Relaxed surfaces of Sc2YBa3Li3O9 (C2221)

Miller indices refer to the conventional cell with roughly a = 10.1 Å, b = 11.4 Å, c = 8.3 Å. A slab's termination, or an adsorbate's site, needn't be the most stable one. Unless it was free, the lattice is the bulk crystal's, which may come from another functional.

A (110) slab (12 Ba, 12 Li, 36 O, 8 Sc and 4 Y atoms), relaxed in r2SCAN+rVV10:
72
Lattice="7.6408 0 0 0 8.3198 0 0 0 30.4766" pbc="T T F"
Li 4.009 6.148 7.966
Ba 0.799 6.23 8.44
O 5.842 6.159 8.548
O 3.286 7.763 8.599
O 3.402 4.586 8.713
Y 5.36 0.01 9.02
Ba 2.216 2.181 9.176
Sc 5.359 4.179 9.198
O 7.61 0.385 9.353
O 5.014 2.157 9.352
O 7.53 3.811 9.362
Li 6.922 2.101 9.813
Li 6.262 6.24 10.511
Ba 3.114 6.268 10.908
O 5.506 4.646 11.145
O 0.42 6.247 11.072
O 5.529 7.851 11.133
Sc 0.067 0.031 11.439
Sc 0.036 4.138 11.442
O 2.08 3.662 11.715
O 2.11 0.45 11.815
O 7.235 2.079 11.781
Ba 4.454 2.02 11.969
Li 1.41 2.055 12.387
Li 0.802 6.271 12.948
Ba 5.422 6.251 13.432
O 0.058 4.643 13.548
O 2.665 6.311 13.589
O 0.116 7.876 13.581
Sc 2.21 0 13.965
Y 2.252 4.163 13.966
O 4.332 0.482 14.279
O 1.806 2.019 14.339
O 4.446 3.677 14.394
Ba 6.73 2.104 14.468
Li 3.657 2.082 14.981
Li 3.077 6.241 15.496
Ba 0.004 6.264 16.009
O 4.927 6.179 16.137
O 2.288 7.837 16.083
O 2.402 4.642 16.198
Y 4.482 0.003 16.511
Sc 4.523 4.16 16.512
O 6.676 0.483 16.929
O 4.069 2.151 16.887
O 6.617 3.717 16.895
Ba 1.312 2.092 17.045
Li 5.932 2.111 17.529
Li 5.324 6.215 18.09
Ba 2.28 6.18 18.507
O 4.623 4.61 18.662
O 7.139 6.239 18.695
O 4.654 7.822 18.761
Sc 6.667 4.19 19.038
Sc 6.697 8.298 19.035
O 1.227 0.486 19.332
O 1.205 3.691 19.344
O 6.314 2.087 19.405
Ba 3.62 2.108 19.569
Li 0.471 2.08 19.966
Li 7.453 6.261 20.664
O 6.764 4.544 21.124
O 1.72 6.317 21.124
O 6.845 7.971 21.115
Sc 1.375 0.019 21.279
Ba 4.518 6.341 21.301
Y 1.374 4.17 21.456
O 3.332 0.426 21.764
O 0.891 1.999 21.928
O 3.448 3.603 21.878
Ba 5.934 2.07 22.037
Li 2.724 1.988 22.511

A (110) slab (18 Ba, 18 Li, 54 O, 12 Sc and 6 Y atoms), relaxed in r2SCAN+rVV10 with the first 46 atoms held:
108
Lattice="7.6408 0 0 0 8.3198 0 0 0 38.0634" pbc="T T F"
O 4.331 0.49 14.274
O 1.799 2.015 14.35
O 4.438 3.67 14.396
Ba 6.731 2.113 14.499
Li 3.647 2.08 14.99
Li 3.087 6.24 15.487
Ba 0.003 6.273 15.978
O 4.934 6.175 16.127
O 2.295 7.83 16.081
O 2.403 4.65 16.202
Y 4.491 0 16.505
Sc 4.51 4.16 16.526
O 6.689 0.481 16.933
O 4.063 2.145 16.9
O 6.615 3.706 16.896
Ba 1.309 2.08 17.065
Li 5.922 2.101 17.539
Li 5.348 6.219 18.048
Ba 2.233 6.207 18.491
O 4.627 4.614 18.66
O 7.15 6.24 18.662
O 4.655 7.839 18.739
Sc 6.717 4.16 19.012
Sc 6.751 0 19.051
O 1.172 3.679 19.325
O 1.2 0.454 19.403
O 6.317 2.08 19.401
Ba 3.593 2.047 19.573
Li 0.479 2.059 20.015
Li 7.546 6.261 20.524
Ba 4.518 6.24 20.998
O 6.778 4.641 21.13
O 1.763 6.305 21.163
O 6.852 7.866 21.167
Sc 1.317 0 21.537
Y 1.336 4.16 21.559
O 3.424 0.49 21.861
O 0.892 2.015 21.936
O 3.531 3.67 21.983
Ba 5.824 2.113 22.086
Li 2.74 2.08 22.577
Li 2.18 6.24 23.073
Ba 6.737 6.273 23.564
O 4.027 6.175 23.714
O 1.388 7.83 23.668
O 1.496 4.65 23.789
Li 4.008 6.147 7.971
Ba 0.799 6.226 8.442
O 5.842 6.155 8.551
O 3.286 7.762 8.605
O 3.402 4.582 8.718
Y 5.361 0.008 9.025
Ba 2.218 2.173 9.186
Sc 5.357 4.174 9.2
O 7.612 0.38 9.358
O 5.016 2.153 9.355
O 7.531 3.808 9.366
Li 6.922 2.098 9.816
Li 6.264 6.237 10.511
Ba 3.111 6.265 10.909
O 5.506 4.644 11.148
O 0.419 6.244 11.075
O 5.529 7.847 11.136
Sc 0.063 0.029 11.445
Sc 0.035 4.134 11.445
O 2.078 3.66 11.723
O 2.108 0.449 11.82
O 7.233 2.077 11.787
Ba 4.46 2.022 11.98
Li 1.404 2.054 12.395
Li 0.804 6.268 12.945
Ba 5.417 6.243 13.424
O 0.055 4.642 13.552
O 2.664 6.307 13.59
O 0.116 7.87 13.585
Sc 2.212 0.001 13.963
Y 2.25 4.159 13.971
Sc 3.615 4.161 24.1
Y 3.577 8.319 24.092
O 5.772 0.482 24.511
O 3.163 2.148 24.473
O 5.711 3.71 24.478
Ba 0.409 2.084 24.639
Li 5.023 2.108 25.118
Li 4.422 6.214 25.668
Ba 1.366 6.182 26.084
O 3.719 4.609 26.244
O 6.235 6.237 26.276
O 3.748 7.82 26.341
Sc 5.764 4.189 26.618
Sc 5.791 8.294 26.618
O 0.321 0.484 26.916
O 0.297 3.687 26.927
O 5.408 2.084 26.989
Ba 2.715 2.105 27.155
Li 7.203 2.077 27.553
Li 6.545 6.258 28.247
O 5.856 4.54 28.705
O 0.811 6.313 28.709
O 5.937 7.968 28.697
Sc 0.469 0.014 28.864
Ba 3.609 6.333 28.877
Y 0.466 4.168 29.039
O 2.425 0.423 29.345
O 7.626 1.995 29.512
O 2.54 3.602 29.459
Ba 5.028 2.066 29.621
Li 1.819 1.987 30.093
